Relaxed point defects in C2N2O (P63/m)

Each is one defect in a periodic cell, named by the atoms that it adds and removes. Nearby atoms may have rearranged, and its site needn't be the most stable one. Unless it was free, the lattice is the bulk crystal's, which may come from another functional.

C in place of one O atom (C37N36O17, charge -1, atomic moments summing to 0.6 μB), loosely relaxed in r2SCAN+rVV10:
90
Lattice="9.2225 0 -5.1886 -4.6112 7.9869 -5.1886 4.6112 7.9869 5.1886" pbc="T T T"
O 2.904 7.043 -6.535
O 6.371 6.978 -6.46
C 1.95 7.72 -6.537
N 0.86 8.252 -6.533
C 5.505 3.595 -6.42
N 6.445 4.599 -6.424
C 6.311 5.814 -6.441
O 4.589 10.025 -6.413
C 5.625 10.558 -6.389
C 7.942 10.938 -6.405
N 6.615 11.274 -6.361
N 0.396 4.03 -3.964
N 2.562 4.768 -3.976
C 1.231 5.074 -3.972
C 3.556 5.48 -3.974
O 4.599 5.997 -3.974
N 0.876 6.366 -3.972
O 2.914 8.866 -3.952
N 7.601 3.416 -3.876
C 8.536 4.417 -3.859
N -1.385 5.614 -3.902
N 8.044 5.655 -3.931
N 10.303 6.421 -3.926
C -0.443 6.564 -3.943
C 8.98 6.608 -3.926
N -0.843 7.876 -3.947
N 8.558 7.916 -3.935
C 7.413 8.344 -3.882
C -1.965 8.361 -3.947
O -2.949 8.985 -3.945
C 2.983 10.03 -3.87
N 5.442 14.353 -3.887
O 7.576 1.039 -3.822
C 7.681 2.201 -3.84
N 9.831 4.085 -3.772
O 6.399 8.916 -3.842
N 2.86 11.234 -3.775
N 5.072 11.984 -3.82
C 3.766 12.275 -3.778
N 7.195 12.825 -3.795
C 5.837 13.088 -3.827
C 8.182 13.535 -3.805
O 9.229 14.054 -3.806
N 3.227 13.476 -3.74
O -0.02 1.781 -1.478
C 0.979 2.381 -1.458
O 2.858 7.044 -1.542
C 1.859 7.633 -1.462
C 3.265 2.941 -1.379
N 1.904 3.177 -1.414
N 4.029 4.024 -1.374
N 0.723 8.086 -1.383
N 8.344 9.593 -1.356
O 4.598 10.005 -1.367
C 5.013 1.561 -1.343
N 3.681 1.675 -1.323
N 5.901 2.558 -1.33
C 5.356 3.795 -1.273
N 10.066 8.083 -1.314
C 0.348 9.407 -1.319
C 9.661 9.391 -1.289
N -0.965 9.638 -1.305
N 1.316 10.33 -1.281
C 5.655 10.493 -1.322
C 7.99 10.881 -1.291
N 6.658 11.191 -1.285
C 1.662 13.781 -1.253
O 1.692 14.944 -1.274
O 12.172 6.983 -1.178
C 11.186 7.602 -1.232
N 10.605 10.341 -1.221
C 0.859 11.584 -1.226
N 8.824 11.926 -1.241
N -0.424 11.956 -1.165
N 1.814 12.566 -1.23
N 6.205 4.848 -1.149
O 6.741 6.925 -0.505
C 5.935 5.886 -0.4
C 4.855 5.87 0.526
C 6.975 7.89 0.675
O 6.11 8.712 0.858
C 3.764 5.431 0.98
N 8.199 7.755 1.149
O 2.883 8.975 1.239
C 1.438 5.135 1.35
C 8.702 6.528 1.285
C 2.934 10.137 1.264
N 2.782 11.352 1.304
C 3.716 12.358 1.268
N 2.78 4.826 1.453

O in place of one N atom (C72N71O37, charge +1), loosely relaxed in r2SCAN+rVV10:
180
Lattice="9.2225 0 -10.3773 -4.6112 7.9869 -10.3773 4.6112 7.9869 10.3773" pbc="T T T"
O 2.884 6.99 -16.859
C 1.901 7.613 -16.858
O 4.616 9.971 -16.876
C 5.651 10.508 -16.876
C 6.279 5.835 -16.847
O 6.326 6.998 -16.85
N 7.407 3.374 -14.253
C 3.577 5.463 -14.258
O 4.61 6.003 -14.256
N -0.785 7.874 -14.259
C 7.323 8.359 -14.259
O 2.889 8.981 -14.27
O 6.341 8.986 -14.262
C 2.936 10.144 -14.269
N 7.208 12.706 -14.28
C 5.473 3.619 -11.662
N 4.185 3.973 -11.68
C 6.27 5.834 -11.664
O 2.886 6.995 -11.675
O 6.327 6.998 -11.652
C 1.904 7.62 -11.676
N 0.78 8.107 -11.673
C 0.391 9.42 -11.677
O 4.613 9.975 -11.682
N 1.343 10.362 -11.683
C 5.643 10.518 -11.684
C 7.959 10.925 -11.665
N 6.627 11.246 -11.677
N 6.419 4.62 -11.65
N 8.3 9.626 -11.623
O 7.542 0.981 -9.078
C 7.583 2.135 -9.077
N 7.425 3.362 -9.077
N 9.646 4.031 -9.074
C 8.333 4.347 -9.074
N 2.583 4.727 -9.077
C 1.246 5.038 -9.075
C 3.567 5.451 -9.078
N -1.366 5.591 -9.074
N 7.842 5.603 -9.076
O 4.606 5.982 -9.079
N 0.904 6.333 -9.074
C -0.415 6.534 -9.073
C 8.725 6.561 -9.074
N -0.812 7.849 -9.073
N 8.443 7.862 -9.074
C -1.927 8.347 -9.072
C 7.314 8.372 -9.073
O -2.901 8.988 -9.071
O 2.892 8.984 -9.082
O 6.343 8.993 -9.073
C 2.934 10.148 -9.081
N 2.789 11.363 -9.08
N 5.027 11.999 -9.078
C 3.736 12.357 -9.077
N 7.206 12.711 -9.078
C 5.871 13.034 -9.076
C 8.185 13.446 -9.076
O 9.214 13.992 -9.076
N 5.535 14.33 -9.075
N -0.42 11.962 -6.55
C 5 1.43 -6.497
N 3.683 1.641 -6.481
N 5.954 2.374 -6.526
C 3.34 2.935 -6.48
N 2.006 3.252 -6.481
C 5.471 3.618 -6.5
N 4.183 3.973 -6.48
N 6.417 4.619 -6.507
C 6.27 5.833 -6.491
O 2.894 6.996 -6.49
O 6.328 6.997 -6.501
C 1.911 7.62 -6.487
N 0.786 8.104 -6.486
N 10.011 8.102 -6.52
C 0.396 9.417 -6.486
C 9.618 9.425 -6.502
N -0.924 9.63 -6.487
N 8.3 9.629 -6.538
O 4.612 9.978 -6.478
N 1.347 10.36 -6.485
N 10.571 10.36 -6.471
C 5.643 10.52 -6.477
C -1.257 10.923 -6.516
C 7.959 10.928 -6.496
N 6.627 11.248 -6.485
C 0.874 11.608 -6.508
C 10.094 11.61 -6.469
N 8.802 11.961 -6.472
N 1.818 12.602 -6.492
O 1.721 0.998 -3.875
N 7.403 3.373 -3.895
N 0.421 4.012 -3.875
N 9.641 4.008 -3.896
C -0.869 4.369 -3.877
C 8.35 4.366 -3.891
N 2.599 4.723 -3.875
C 1.265 5.046 -3.876
C 10.485 5.043 -3.896
C 3.581 5.454 -3.887
N -1.344 5.617 -3.875
N 7.876 5.615 -3.892
O 4.614 5.993 -3.892
N 0.929 6.343 -3.871
N 10.15 6.34 -3.9
C -0.389 6.556 -3.876
C 8.831 6.554 -3.894
N -0.776 7.874 -3.873
N 8.445 7.871 -3.9
C 7.32 8.354 -3.891
O 2.886 8.981 -3.886
O 6.336 8.977 -3.889
C 2.937 10.145 -3.89
N 2.795 11.36 -3.893
N 5.031 12.002 -3.889
C 3.74 12.357 -3.89
N 7.208 12.719 -3.885
C 5.873 13.038 -3.885
N 3.263 13.604 -3.889
N 5.534 14.334 -3.882
C 4.216 14.545 -3.884
N 3.683 1.647 -1.292
O 0.002 1.986 -1.28
C 1.036 2.524 -1.281
C 3.35 2.94 -1.267
N 2.011 3.264 -1.252
C 5.482 3.622 -1.28
N 6.427 4.616 -1.294
C 6.29 5.831 -1.302
O 2.901 6.999 -1.312
O 6.336 6.995 -1.303
O 12.113 6.992 -1.311
C 1.919 7.628 -1.31
C 11.128 7.615 -1.31
N 0.792 8.101 -1.263
N 10.006 8.103 -1.302
C 0.396 9.423 -1.287
C 9.615 9.417 -1.293
N 8.298 9.627 -1.311
O 4.61 9.963 -1.294
N 1.348 10.359 -1.309
N 10.568 10.362 -1.261
C 5.641 10.505 -1.299
C 7.954 10.922 -1.307
N 6.621 11.238 -1.302
C 0.872 11.609 -1.311
N -0.421 11.959 -1.312
N 1.812 12.605 -1.307
C 1.668 13.821 -1.306
O 1.716 14.984 -1.302
N 4.188 3.978 -1.235
N 2.567 4.841 1.302
C 1.256 5.033 1.304
C 3.544 5.593 1.297
N 7.873 5.618 1.301
O 4.558 6.144 1.292
O 0.852 6.344 1.303
C 8.828 6.558 1.302
N 8.442 7.875 1.3
C 7.318 8.359 1.302
O 2.802 8.95 1.294
O 6.332 8.979 1.304
C 2.893 10.115 1.297
N 2.787 11.33 1.3
N 5.019 11.985 1.302
C 3.728 12.333 1.302
N 2.015 3.26 3.85
C 6.29 5.831 3.897
O 2.894 6.992 3.888
O 6.334 6.995 3.9
C 1.914 7.626 3.895
N 10.002 8.102 3.889
O 4.608 9.963 3.891
C 5.638 10.505 3.894
N 1.813 12.605 3.908
C 3.577 5.453 6.48
O 4.608 5.994 6.48
C 7.315 8.359 6.498
O 2.889 8.982 6.484
C 2.939 10.146 6.491
